Relaxed structures from a DFT study of these cases:
- a 2-atom Ni cluster on monolayer 1T-HfS2
- a single Ni adatom on monolayer 1T-HfS2
- a 3-atom Ni cluster on monolayer 1T-HfS2
- a 4-atom Ni cluster on monolayer 1T-HfS2
- a 5-atom Ni cluster on monolayer 1T-HfS2
- a 6-atom Ni cluster on monolayer 1T-HfS2

They can include metastable forms and reference structures, such as a clean host or a free molecule. Learned potentials proposed many of the starting structures, and made any amorphous part.

A slab (Hf16NiS32), relaxed in r2SCAN+rVV10:
49
Lattice="14.534 0 0 7.267 12.5868 0 0 0 21.4" pbc="T T F"
S 3.634 2.098 1.932
S 7.273 2.094 1.993
S 10.901 2.098 2.004
S 14.528 2.094 1.993
S 9.084 5.244 2.005
S 12.718 5.244 2.006
S 5.45 5.251 1.993
S 16.351 5.251 1.993
S 7.267 8.391 2.004
S 10.901 8.392 2.006
S 14.534 8.391 2.004
S 18.167 8.385 2.009
S 9.078 11.535 1.993
S 12.723 11.535 1.993
S 16.346 11.541 2.009
S 19.989 11.541 2.009
Hf 0.007 0.004 3.43
Hf 3.633 0.001 3.406
Hf 7.26 0.004 3.43
Hf 10.901 0.002 3.445
Hf 1.818 3.146 3.406
Hf 5.449 3.146 3.406
Hf 9.084 3.145 3.441
Hf 12.717 3.145 3.441
Hf 3.634 6.285 3.43
Hf 7.266 6.294 3.441
Hf 10.901 6.293 3.439
Hf 14.536 6.294 3.441
Hf 5.452 9.439 3.445
Hf 9.082 9.441 3.441
Hf 12.719 9.441 3.441
Hf 16.349 9.439 3.446
S 1.782 1.029 4.909
S 5.485 1.029 4.908
S 12.717 1.05 4.877
S 9.084 1.05 4.876
S 3.634 4.235 4.908
S 7.254 4.188 4.87
S 10.901 4.195 4.877
S 14.547 4.188 4.87
S 5.451 7.342 4.876
S 9.083 7.343 4.877
S 12.718 7.343 4.877
S 16.35 7.342 4.876
S 7.268 10.488 4.877
S 10.9 10.504 4.87
S 14.533 10.488 4.877
S 18.168 10.489 4.88
Ni 3.633 2.098 5.209

A slab (Hf16NiS32), relaxed in PBEsol:
49
Lattice="14.3895 0 0 7.1948 12.4617 0 0 0 21.1873" pbc="T T F"
S 3.597 2.077 1.901
S 7.199 2.076 1.951
S 10.792 2.079 1.959
S 14.385 2.075 1.952
S 5.397 5.197 1.951
S 8.994 5.193 1.964
S 12.59 5.193 1.964
S 16.187 5.197 1.952
S 7.197 8.307 1.959
S 10.792 8.307 1.964
S 14.388 8.307 1.959
S 17.987 8.301 1.961
S 8.99 11.42 1.952
S 12.594 11.42 1.952
S 16.182 11.427 1.961
S 19.792 11.427 1.961
Hf 0.006 0.004 3.395
Hf 7.189 0.004 3.395
Hf 10.792 0.002 3.406
Hf 5.397 3.116 3.377
Hf 8.994 3.114 3.407
Hf 12.59 3.113 3.407
Hf 16.187 3.116 3.377
Hf 3.597 6.224 3.395
Hf 7.194 6.232 3.407
Hf 10.792 6.231 3.407
Hf 14.391 6.232 3.407
Hf 5.398 9.345 3.406
Hf 8.991 9.347 3.407
Hf 12.593 9.347 3.407
Hf 16.186 9.345 3.406
Hf 10.792 12.46 3.377
S 8.996 1.038 4.849
S 12.588 1.038 4.849
S 7.184 4.147 4.846
S 14.401 4.147 4.847
S 5.397 7.271 4.849
S 16.187 7.272 4.849
S 7.193 10.383 4.849
S 10.792 10.398 4.847
S 14.391 10.383 4.849
S 17.987 10.385 4.849
S 1.755 1.014 4.885
S 5.439 1.014 4.885
S 3.597 4.204 4.885
S 10.792 4.152 4.853
S 8.992 7.27 4.853
S 12.592 7.27 4.853
Ni 3.597 2.077 5.184

A slab (Hf16NiS32), relaxed in rev-vdW-DF2:
49
Lattice="14.5171 0 0 7.2586 12.5722 0 0 0 21.3752" pbc="T T F"
S 3.629 2.095 1.931
S 7.26 2.095 1.979
S 10.888 2.099 1.985
S 14.515 2.095 1.979
S 5.445 5.24 1.979
S 9.074 5.239 1.99
S 12.702 5.239 1.99
S 16.331 5.24 1.979
S 7.262 8.38 1.985
S 10.888 8.38 1.99
S 14.514 8.38 1.985
S 18.146 8.375 1.984
S 9.072 11.523 1.979
S 12.704 11.523 1.979
S 16.326 11.528 1.984
S 19.967 11.528 1.984
Hf 0.004 0.003 3.421
Hf 3.629 0.001 3.413
Hf 7.254 0.003 3.421
Hf 10.888 0.002 3.434
Hf 1.815 3.143 3.413
Hf 5.443 3.143 3.413
Hf 9.074 3.141 3.437
Hf 12.702 3.141 3.437
Hf 3.63 6.281 3.421
Hf 7.257 6.287 3.437
Hf 10.888 6.286 3.438
Hf 14.519 6.287 3.437
Hf 5.446 9.428 3.433
Hf 9.072 9.43 3.437
Hf 12.704 9.43 3.437
Hf 16.33 9.428 3.434
S 1.765 1.019 4.922
S 5.493 1.019 4.922
S 9.077 1.047 4.881
S 12.699 1.047 4.881
S 3.629 4.247 4.922
S 7.248 4.185 4.883
S 10.888 4.188 4.888
S 14.528 4.185 4.883
S 5.445 7.337 4.881
S 9.071 7.335 4.888
S 12.704 7.335 4.888
S 16.331 7.337 4.881
S 7.256 10.474 4.881
S 10.888 10.489 4.883
S 14.52 10.474 4.881
S 18.146 10.477 4.881
Ni 3.629 2.095 5.236

A slab (Hf16Ni2S32), relaxed in r2SCAN+rVV10:
50
Lattice="14.534 0 0 7.267 12.5868 0 0 0 21.4" pbc="T T F"
S 7.269 2.184 1.892
S 3.637 2.096 2.017
S 10.903 2.098 2.013
S 14.537 2.1 2.02
S 5.447 5.242 2.002
S 9.091 5.243 2.001
S 12.716 5.234 2.004
S 16.358 5.236 2.008
S 7.267 8.399 2.004
S 10.883 8.384 1.998
S 14.536 8.387 1.998
S 18.186 8.384 1.998
S 9.084 11.549 2.028
S 12.649 11.512 1.953
S 16.413 11.514 1.954
S 19.991 11.546 2.028
Hf 7.258 0.023 3.123
Hf 5.441 3.155 3.44
Hf 9.084 3.15 3.448
Hf 3.642 6.296 3.444
Hf 7.267 6.318 3.412
Hf 10.887 6.285 3.434
Hf 14.535 6.286 3.43
Hf 12.702 9.409 3.432
Hf 16.366 9.42 3.429
Hf 3.632 0.026 3.47
Hf 10.9 0.035 3.46
Hf 12.72 3.147 3.454
Hf 16.348 3.147 3.455
Hf 9.092 9.451 3.451
Hf 19.974 9.457 3.457
Hf 7.268 12.582 3.46
S 5.416 0.995 4.938
S 9.128 1.01 4.943
S 1.809 1.058 4.902
S 12.721 1.057 4.899
S 3.643 4.197 4.889
S 10.894 4.2 4.888
S 14.534 4.2 4.888
S 7.273 4.277 4.914
S 5.456 7.345 4.877
S 9.078 7.344 4.875
S 12.714 7.326 4.869
S 16.352 7.329 4.871
S 14.53 10.413 4.861
S 7.265 10.486 4.897
S 10.918 10.478 4.876
S 18.145 10.485 4.876
Ni 7.252 2.188 5.21
Ni 14.559 12.457 5.505

A slab (Hf16Ni2S32), relaxed in r2SCAN+rVV10:
50
Lattice="14.534 0 0 7.267 12.5868 0 0 0 21.4" pbc="T T F"
S 9.158 11.495 1.891
S 3.632 2.095 2.016
S 7.255 2.099 2.004
S 10.895 2.1 1.994
S 14.544 2.167 1.95
S 5.45 5.244 2.019
S 16.36 5.242 2.029
S 9.077 5.253 2.004
S 12.72 5.264 1.999
S 7.267 8.395 2.016
S 10.899 8.39 2.002
S 14.541 8.387 2.009
S 18.175 8.384 2.031
S 12.717 11.54 2.003
S 16.335 11.525 1.999
S 19.929 11.494 1.951
Hf 7.286 12.575 3.12
Hf 3.642 0.001 3.446
Hf 10.872 0.002 3.428
Hf 9.076 3.151 3.429
Hf 12.702 3.171 3.428
Hf 10.904 6.303 3.438
Hf 9.087 9.431 3.443
Hf 12.735 9.43 3.416
Hf 14.527 12.579 3.438
Hf 1.842 3.134 3.465
Hf 5.452 3.147 3.453
Hf 7.267 6.291 3.453
Hf 14.541 6.281 3.456
Hf 18.166 6.295 3.461
Hf 5.474 9.426 3.467
Hf 16.365 9.44 3.457
S 5.45 1.041 4.888
S 1.792 1.101 4.938
S 9.071 1.055 4.869
S 12.649 1.089 4.863
S 3.645 4.195 4.9
S 7.272 4.194 4.887
S 10.889 4.204 4.868
S 14.518 4.179 4.875
S 5.457 7.333 4.9
S 9.09 7.346 4.887
S 12.721 7.342 4.878
S 16.35 7.343 4.899
S 10.974 10.446 4.918
S 7.213 10.485 4.939
S 14.536 10.485 4.879
S 18.173 10.511 4.877
Ni 9.165 11.491 5.211
Ni 14.416 0.071 5.507

A slab (Hf16Ni2S32, net moment 2 μB), relaxed in r2SCAN+rVV10:
50
Lattice="14.534 0 0 7.267 12.5868 0 0 0 21.4" pbc="T T F"
S 7.266 2.17 1.916
S 12.654 11.5 1.913
S 16.413 11.5 1.915
S 3.622 2.106 2.009
S 10.913 2.105 2.006
S 14.535 2.097 2.024
S 12.717 5.246 2.025
S 16.353 5.245 2.026
S 5.451 5.261 2.021
S 9.083 5.263 2.018
S 7.269 8.392 2.035
S 10.885 8.385 2.019
S 14.536 8.379 2.011
S 18.182 8.384 2.02
S 9.07 11.527 2.018
S 19.999 11.528 2.018
Hf 7.266 -0.001 3.156
Hf 3.632 -0.001 3.426
Hf 10.901 0 3.426
Hf 5.45 3.147 3.431
Hf 9.085 3.147 3.426
Hf 12.715 9.439 3.428
Hf 16.353 9.44 3.431
Hf 0 -0.001 3.463
Hf 12.718 3.147 3.46
Hf 16.349 3.147 3.462
Hf 3.634 6.294 3.466
Hf 7.266 6.292 3.469
Hf 10.899 6.293 3.464
Hf 14.534 6.292 3.461
Hf 5.449 9.441 3.468
Hf 9.085 9.441 3.47
S 5.487 1.024 4.829
S 9.048 1.028 4.824
S 14.533 10.534 4.83
S 1.829 1.043 4.888
S 12.704 1.043 4.886
S 3.644 4.187 4.89
S 7.267 4.17 4.88
S 10.889 4.186 4.887
S 14.533 4.196 4.902
S 5.449 7.342 4.908
S 9.085 7.34 4.907
S 12.719 7.355 4.889
S 16.348 7.356 4.89
S 7.266 10.491 4.906
S 10.923 10.503 4.88
S 18.147 10.502 4.88
Ni 7.272 0.006 5.715
Ni 7.324 0.06 7.918

A slab (Hf16Ni2S32), relaxed in PBEsol:
50
Lattice="14.3895 0 0 7.1948 12.4617 0 0 0 21.1873" pbc="T T F"
S 10.785 2.081 1.945
S 14.403 2.144 1.914
S 12.593 5.215 1.949
S 9.069 11.38 1.864
S 16.17 11.41 1.949
S 19.734 11.378 1.914
S 3.595 2.074 1.977
S 7.18 2.079 1.959
S 5.398 5.192 1.979
S 8.985 5.205 1.96
S 16.203 5.187 1.986
S 7.196 8.312 1.977
S 10.784 8.307 1.958
S 14.399 8.302 1.956
S 17.999 8.298 1.986
S 12.588 11.43 1.958
Hf 7.214 12.45 3.103
Hf 3.611 0.004 3.417
Hf 10.759 0.002 3.386
Hf 1.826 3.103 3.437
Hf 5.398 3.117 3.422
Hf 8.985 3.121 3.39
Hf 12.573 3.143 3.386
Hf 7.194 6.228 3.422
Hf 10.797 6.24 3.401
Hf 14.398 6.217 3.416
Hf 17.985 6.232 3.429
Hf 5.42 9.329 3.437
Hf 8.996 9.332 3.416
Hf 12.612 9.334 3.374
Hf 16.205 9.346 3.416
Hf 14.384 12.453 3.401
S 8.979 1.046 4.838
S 12.512 1.084 4.837
S 14.369 4.139 4.846
S 10.778 4.162 4.839
S 12.598 7.27 4.847
S 14.392 10.379 4.847
S 17.99 10.41 4.846
S 5.401 1.031 4.865
S 1.769 1.094 4.927
S 3.611 4.154 4.879
S 7.201 4.15 4.863
S 5.402 7.258 4.879
S 9.002 7.27 4.865
S 16.185 7.271 4.87
S 10.876 10.336 4.888
S 7.131 10.384 4.927
Ni 9.073 11.376 5.186
Ni 14.257 0.078 5.505

A slab (Hf16Ni2S32), relaxed in rev-vdW-DF2:
50
Lattice="14.5171 0 0 7.2586 12.5722 0 0 0 21.3752" pbc="T T F"
S 14.527 2.159 1.942
S 9.146 11.483 1.894
S 19.911 11.485 1.942
S 3.628 2.089 2.001
S 7.245 2.096 1.986
S 10.881 2.099 1.975
S 5.446 5.237 2.001
S 9.066 5.25 1.986
S 16.343 5.236 2.007
S 12.704 5.259 1.977
S 7.263 8.386 2.001
S 10.88 8.38 1.984
S 14.527 8.376 1.981
S 18.155 8.373 2.007
S 12.7 11.532 1.985
S 16.314 11.513 1.977
Hf 7.278 12.561 3.138
Hf 10.855 0.002 3.422
Hf 5.446 3.145 3.449
Hf 9.064 3.148 3.422
Hf 12.684 3.17 3.422
Hf 7.258 6.283 3.449
Hf 10.893 6.296 3.432
Hf 14.525 6.272 3.446
Hf 12.725 9.416 3.4
Hf 16.348 9.429 3.446
Hf 14.511 12.563 3.432
Hf 3.642 0.002 3.451
Hf 1.842 3.132 3.46
Hf 18.144 6.287 3.453
Hf 5.466 9.411 3.46
Hf 9.078 9.417 3.45
S 5.448 1.042 4.9
S 9.057 1.056 4.876
S 12.617 1.097 4.877
S 3.642 4.192 4.908
S 7.263 4.188 4.896
S 10.873 4.201 4.876
S 14.5 4.177 4.881
S 5.449 7.322 4.908
S 9.081 7.334 4.9
S 12.71 7.335 4.881
S 16.33 7.335 4.902
S 10.978 10.425 4.927
S 14.52 10.47 4.881
S 18.149 10.499 4.88
S 1.796 1.113 4.958
S 7.192 10.461 4.958
Ni 9.157 11.475 5.237
Ni 14.386 0.078 5.552

A slab (Hf16Ni2S32), relaxed in PBEsol:
50
Lattice="14.3895 0 0 7.1948 12.4617 0 0 0 21.1873" pbc="T T F"
S 7.192 2.164 1.865
S 14.389 8.297 1.941
S 18.011 8.297 1.945
S 12.524 11.405 1.91
S 16.256 11.402 1.907
S 3.603 2.075 1.977
S 10.79 2.076 1.979
S 14.388 2.08 1.98
S 5.393 5.181 1.961
S 8.998 5.187 1.962
S 12.584 5.18 1.963
S 16.195 5.178 1.958
S 7.196 8.319 1.957
S 10.769 8.297 1.95
S 8.992 11.441 1.989
S 19.789 11.441 1.986
Hf 7.197 0.015 3.096
Hf 3.591 0.029 3.438
Hf 10.794 0.029 3.442
Hf 1.798 3.115 3.419
Hf 5.388 3.118 3.425
Hf 9.005 3.123 3.414
Hf 12.595 3.119 3.425
Hf 3.61 6.227 3.398
Hf 10.781 6.23 3.407
Hf 14.39 6.222 3.39
Hf 7.191 6.254 3.376
Hf 12.576 9.318 3.38
Hf 16.204 9.314 3.378
Hf 9 9.36 3.419
Hf 19.778 9.362 3.413
Hf 21.581 12.46 3.429
S 5.398 7.276 4.847
S 12.593 7.257 4.838
S 16.189 7.257 4.836
S 14.391 10.302 4.825
S 10.819 10.374 4.845
S 17.961 10.371 4.844
S 5.364 0.986 4.93
S 9.027 0.981 4.928
S 1.792 1.051 4.879
S 12.598 1.05 4.88
S 3.6 4.163 4.866
S 10.785 4.161 4.869
S 14.392 4.162 4.862
S 7.192 4.253 4.89
S 8.988 7.276 4.851
S 7.194 10.381 4.87
Ni 7.197 2.169 5.193
Ni 14.387 12.312 5.505

A slab (Hf16Ni2S32, net moment 2 μB), relaxed in rev-vdW-DF2:
50
Lattice="14.5171 0 0 7.2586 12.5722 0 0 0 21.3752" pbc="T T F"
S 7.258 2.167 1.902
S 12.645 11.491 1.896
S 16.393 11.489 1.9
S 3.613 2.107 1.992
S 10.902 2.104 1.998
S 14.515 2.095 2.013
S 12.7 5.236 2.012
S 16.334 5.238 2.011
S 5.444 5.255 2
S 9.071 5.255 2
S 7.258 8.381 2.018
S 10.87 8.373 1.996
S 14.519 8.363 1.99
S 18.162 8.374 1.999
S 9.057 11.514 1.996
S 19.974 11.514 2
Hf 7.261 0.002 3.152
Hf 5.442 3.149 3.424
Hf 9.075 3.15 3.426
Hf 12.699 9.425 3.417
Hf 16.336 9.425 3.423
Hf 10.882 12.57 3.417
Hf 18.152 12.57 3.425
Hf 0 -0.001 3.461
Hf 12.704 3.143 3.466
Hf 16.33 3.143 3.461
Hf 3.629 6.287 3.461
Hf 7.258 6.285 3.465
Hf 10.887 6.287 3.461
Hf 14.517 6.285 3.458
Hf 5.443 9.429 3.464
Hf 9.075 9.43 3.463
S 5.477 1.026 4.835
S 9.038 1.027 4.838
S 14.515 10.516 4.834
S 1.832 1.038 4.898
S 12.69 1.037 4.901
S 3.643 4.183 4.9
S 7.258 4.169 4.89
S 10.874 4.186 4.902
S 14.518 4.193 4.914
S 5.442 7.333 4.915
S 9.075 7.334 4.913
S 12.704 7.352 4.897
S 16.33 7.35 4.899
S 7.259 10.478 4.914
S 10.909 10.49 4.885
S 18.127 10.488 4.89
Ni 7.262 0.006 5.769
Ni 7.419 0.158 7.97

A slab (Hf16Ni3S32), relaxed in r2SCAN+rVV10:
51
Lattice="14.534 0 0 7.267 12.5868 0 0 0 21.4" pbc="T T F"
S 18.206 8.365 1.919
S 16.347 11.584 1.919
S 3.63 2.096 1.997
S 7.267 2.098 1.993
S 10.903 2.102 1.994
S 14.533 2.098 1.998
S 5.45 5.245 1.994
S 9.083 5.244 2.002
S 12.718 5.246 2.012
S 16.349 5.25 2.012
S 7.271 8.391 1.994
S 10.902 8.391 2.012
S 14.516 8.381 2.013
S 9.084 11.537 1.998
S 12.721 11.534 2.012
S 19.985 11.538 1.984
Hf 16.391 9.463 3.248
Hf 0.002 0.001 3.429
Hf 3.629 0.002 3.437
Hf 7.261 0.017 3.438
Hf 10.912 0.006 3.405
Hf 1.816 3.141 3.437
Hf 5.454 3.149 3.428
Hf 12.712 3.148 3.441
Hf 9.084 3.151 3.421
Hf 3.645 6.279 3.438
Hf 7.27 6.292 3.421
Hf 14.538 6.273 3.449
Hf 5.462 9.447 3.405
Hf 9.082 9.435 3.441
Hf 12.701 9.454 3.449
Hf 10.913 6.301 3.458
S 1.812 1.046 4.876
S 12.713 1.044 4.869
S 5.444 1.062 4.874
S 9.077 1.104 4.91
S 3.642 4.183 4.874
S 7.269 4.197 4.866
S 10.898 4.191 4.879
S 14.532 4.171 4.882
S 5.494 7.309 4.91
S 9.079 7.342 4.879
S 12.718 7.342 4.88
S 7.261 10.488 4.869
S 10.878 10.499 4.882
S 16.324 7.215 4.984
S 14.41 10.53 4.984
S 18.234 10.528 4.963
Ni 18.204 8.398 5.217
Ni 16.375 11.566 5.217
Ni 15.939 9.202 5.631

A slab (Hf16Ni3S32, net moment 2 μB), relaxed in r2SCAN+rVV10:
51
Lattice="14.534 0 0 7.267 12.5868 0 0 0 21.4" pbc="T T F"
S 7.236 2.101 1.943
S 10.943 2.075 1.917
S 9.067 5.269 1.944
S 3.619 2.093 2.009
S 14.536 2.095 2.024
S 5.455 5.243 2.03
S 12.737 5.228 1.991
S 16.361 5.239 2.024
S 7.264 8.409 2.013
S 10.893 8.401 1.989
S 14.545 8.386 1.998
S 18.177 8.387 2.026
S 9.066 11.547 2.026
S 12.706 11.539 1.987
S 16.374 11.53 1.993
S 19.988 11.539 2.025
Hf 9.117 3.127 3.273
Hf 5.426 3.122 3.422
Hf 7.276 6.326 3.424
Hf 10.911 6.28 3.382
Hf 14.531 6.289 3.439
Hf 12.722 9.436 3.423
Hf 16.352 9.444 3.442
Hf 14.548 12.582 3.38
Hf 10.901 0.028 3.455
Hf 14.519 0.008 3.467
Hf 12.695 3.131 3.454
Hf 16.332 3.143 3.464
Hf 3.634 6.293 3.471
Hf 9.087 9.443 3.456
Hf 19.977 9.459 3.467
Hf 10.899 12.582 3.452
S 1.83 1.047 4.898
S 5.468 1.048 4.861
S 9.012 1.042 4.879
S 3.641 4.184 4.889
S 7.272 4.192 4.888
S 14.517 4.195 4.895
S 10.871 4.258 4.877
S 5.465 7.341 4.89
S 9.094 7.325 4.863
S 12.709 7.342 4.855
S 16.344 7.346 4.888
S 7.274 10.479 4.9
S 10.913 10.484 4.882
S 14.528 10.497 4.856
S 18.159 10.506 4.898
S 12.766 1.021 4.954
Ni 10.955 2.064 5.378
Ni 8.972 3.2 5.887
Ni 10.284 2.453 7.618

A slab (Hf16Ni3S32), relaxed in PBEsol:
51
Lattice="14.3895 0 0 7.1948 12.4617 0 0 0 21.1873" pbc="T T F"
S 7.192 2.072 1.943
S 10.801 2.073 1.948
S 5.39 5.192 1.942
S 8.993 5.192 1.939
S 7.196 8.318 1.948
S 18.023 8.285 1.89
S 16.187 11.466 1.89
S 3.591 2.073 1.956
S 14.392 2.073 1.959
S 12.597 5.19 1.961
S 16.188 5.195 1.97
S 10.793 8.314 1.961
S 14.374 8.299 1.973
S 8.991 11.427 1.959
S 12.593 11.421 1.97
S 19.785 11.423 1.951
Hf 16.224 9.367 3.228
Hf 0.004 0.002 3.403
Hf 3.592 0.003 3.406
Hf 7.185 0.021 3.404
Hf 10.806 0.008 3.382
Hf 1.798 3.11 3.406
Hf 5.401 3.118 3.388
Hf 8.995 3.124 3.371
Hf 12.586 3.118 3.406
Hf 3.611 6.211 3.404
Hf 7.203 6.228 3.371
Hf 10.808 6.24 3.408
Hf 14.392 6.207 3.413
Hf 8.993 9.341 3.406
Hf 5.41 9.354 3.382
Hf 12.571 9.361 3.413
S 7.202 4.158 4.829
S 10.785 4.153 4.844
S 8.989 7.263 4.844
S 12.588 7.268 4.845
S 1.794 1.036 4.856
S 12.587 1.037 4.85
S 5.39 1.056 4.851
S 8.982 1.111 4.879
S 3.61 4.14 4.85
S 14.386 4.128 4.858
S 5.454 7.223 4.879
S 7.192 10.382 4.85
S 10.768 10.394 4.858
S 16.152 7.133 4.968
S 14.254 10.422 4.968
S 18.055 10.424 4.959
Ni 18.027 8.301 5.194
Ni 16.203 11.461 5.194
Ni 15.782 9.112 5.628

A slab (Hf16Ni3S32), relaxed in rev-vdW-DF2:
51
Lattice="14.5171 0 0 7.2586 12.5722 0 0 0 21.3752" pbc="T T F"
S 18.178 8.36 1.923
S 16.329 11.563 1.923
S 3.622 2.091 1.982
S 7.255 2.086 1.972
S 10.892 2.091 1.97
S 14.522 2.093 1.981
S 5.434 5.24 1.972
S 9.07 5.237 1.964
S 12.71 5.239 1.982
S 16.334 5.244 1.999
S 7.257 8.387 1.97
S 10.892 8.388 1.982
S 14.508 8.376 2.005
S 9.073 11.53 1.981
S 12.709 11.524 2
S 19.959 11.523 1.975
Hf 16.37 9.451 3.274
Hf 0.004 0.002 3.429
Hf 3.624 0.003 3.436
Hf 7.252 0.02 3.445
Hf 10.9 0.01 3.411
Hf 1.814 3.138 3.437
Hf 5.449 3.146 3.419
Hf 12.697 3.146 3.428
Hf 9.074 3.151 3.4
Hf 3.643 6.27 3.445
Hf 7.266 6.283 3.399
Hf 10.902 6.295 3.433
Hf 14.518 6.262 3.442
Hf 5.459 9.435 3.411
Hf 9.073 9.423 3.428
Hf 12.682 9.443 3.442
S 1.809 1.044 4.889
S 5.436 1.067 4.887
S 9.065 1.124 4.918
S 12.7 1.05 4.879
S 3.642 4.175 4.887
S 7.265 4.194 4.861
S 10.883 4.191 4.872
S 14.509 4.163 4.888
S 5.506 7.288 4.918
S 9.071 7.33 4.872
S 12.694 7.329 4.879
S 7.26 10.473 4.879
S 10.86 10.484 4.888
S 16.293 7.184 5.009
S 14.367 10.518 5.01
S 18.238 10.53 4.993
Ni 18.186 8.382 5.247
Ni 16.352 11.559 5.247
Ni 15.903 9.182 5.682

A slab (Hf16Ni3S32), relaxed in PBEsol:
51
Lattice="14.3895 0 0 7.1948 12.4617 0 0 0 21.1873" pbc="T T F"
S 10.823 2.049 1.899
S 14.397 2.072 1.946
S 8.982 5.218 1.935
S 12.593 5.183 1.938
S 10.785 8.34 1.945
S 14.392 8.312 1.949
S 3.592 2.071 1.961
S 7.18 2.062 1.962
S 5.406 5.188 1.971
S 16.192 5.187 1.951
S 7.201 8.315 1.965
S 17.986 8.308 1.955
S 8.986 11.43 1.967
S 12.589 11.423 1.969
S 16.189 11.426 1.96
S 19.781 11.421 1.963
Hf 9.023 3.12 3.267
Hf 10.806 6.254 3.337
Hf 3.599 -0.001 3.423
Hf 10.788 0.001 3.416
Hf 1.8 3.113 3.403
Hf 5.378 3.102 3.408
Hf 12.614 3.1 3.377
Hf 3.599 6.225 3.397
Hf 14.394 6.237 3.39
Hf 7.185 6.255 3.421
Hf 8.989 9.337 3.426
Hf 16.191 9.343 3.402
Hf 12.592 9.351 3.409
Hf 19.78 9.357 3.398
Hf 14.4 12.437 3.405
Hf 7.201 12.45 3.391
S 14.386 4.154 4.841
S 9.006 7.262 4.848
S 12.594 7.265 4.831
S 16.183 7.265 4.845
S 1.794 1.038 4.855
S 5.392 1.041 4.852
S 12.635 1.03 4.892
S 3.581 4.158 4.854
S 7.129 4.208 4.894
S 10.84 4.265 4.866
S 5.38 7.279 4.853
S 7.189 10.39 4.859
S 10.795 10.38 4.865
S 14.389 10.362 4.858
S 17.989 10.376 4.862
S 8.935 0.92 4.957
Ni 10.803 2.038 5.285
Ni 8.619 2.926 5.692
Ni 10.427 3.892 6.797

A slab (Hf16Ni3S32, net moment 2 μB), relaxed in rev-vdW-DF2:
51
Lattice="14.5171 0 0 7.2586 12.5722 0 0 0 21.3752" pbc="T T F"
S 10.908 2.078 1.924
S 3.613 2.088 1.984
S 7.253 2.11 1.962
S 14.524 2.089 1.99
S 5.46 5.24 2.022
S 9.055 5.249 1.964
S 12.723 5.232 1.954
S 16.35 5.234 1.995
S 7.256 8.383 2.007
S 10.875 8.388 1.963
S 14.53 8.381 1.967
S 18.16 8.377 2.006
S 9.05 11.532 2.001
S 12.682 11.525 1.954
S 16.358 11.519 1.973
S 19.959 11.524 2.007
Hf 9.111 3.139 3.349
Hf 5.412 3.115 3.409
Hf 12.687 3.136 3.419
Hf 10.899 6.28 3.378
Hf 14.52 6.284 3.415
Hf 9.071 9.434 3.448
Hf 12.706 9.42 3.404
Hf 16.337 9.434 3.433
Hf 10.878 12.564 3.446
Hf 14.515 12.554 3.357
Hf 10.888 0.037 3.457
Hf 14.497 0.012 3.455
Hf 16.312 3.143 3.452
Hf 3.632 6.285 3.466
Hf 7.269 6.315 3.456
Hf 19.952 9.451 3.462
S 1.821 1.049 4.898
S 5.455 1.038 4.861
S 9.004 0.968 4.918
S 3.63 4.178 4.893
S 7.231 4.191 4.928
S 14.501 4.194 4.887
S 10.922 4.272 4.886
S 5.449 7.336 4.908
S 9.097 7.329 4.884
S 12.705 7.338 4.854
S 16.321 7.337 4.888
S 7.265 10.475 4.905
S 10.903 10.47 4.882
S 14.507 10.48 4.854
S 18.138 10.489 4.905
S 12.743 1.034 4.961
Ni 10.914 2.131 5.41
Ni 8.712 2.923 5.939
Ni 10.181 2.651 7.623

A slab (Hf16Ni4S32), relaxed in r2SCAN+rVV10:
52
Lattice="14.534 0 0 7.267 12.5868 0 0 0 21.4" pbc="T T F"
S 16.349 11.537 1.892
S 3.659 2.084 1.966
S 7.251 2.137 1.971
S 10.915 2.137 1.968
S 14.511 2.084 1.965
S 5.436 5.237 2.043
S 12.729 5.238 2.038
S 9.083 5.262 2.012
S 16.352 5.273 1.966
S 7.282 8.382 2.013
S 10.884 8.382 2.012
S 14.509 8.359 1.969
S 18.194 8.358 1.971
S 12.677 11.532 1.97
S 20.026 11.531 1.969
S 9.084 11.551 2.039
Hf 1.818 3.147 3.255
Hf 16.352 9.445 3.337
Hf 14.539 12.585 3.337
Hf 18.164 12.585 3.334
Hf 9.085 3.135 3.416
Hf 12.728 9.446 3.415
Hf 19.975 9.447 3.417
Hf 5.474 3.153 3.466
Hf 12.695 3.154 3.46
Hf 3.65 6.311 3.466
Hf 7.269 6.295 3.458
Hf 10.898 6.295 3.458
Hf 14.516 6.31 3.461
Hf 9.084 9.437 3.459
Hf 7.262 12.564 3.461
Hf 10.905 12.563 3.462
S 9.085 1.02 4.802
S 14.559 10.503 4.803
S 18.143 10.505 4.802
S 5.584 0.968 4.892
S 12.582 0.971 4.888
S 7.29 4.187 4.891
S 10.88 4.186 4.89
S 9.084 7.342 4.902
S 5.454 7.366 4.892
S 12.714 7.366 4.89
S 16.348 7.498 4.891
S 7.249 10.476 4.891
S 10.92 10.474 4.89
S 1.815 0.989 5.077
S 3.683 4.224 5.078
S 14.481 4.225 5.076
Ni 3.802 1.997 5.223
Ni 14.365 2.002 5.22
Ni 16.347 5.44 5.222
Ni 1.818 3.147 5.715
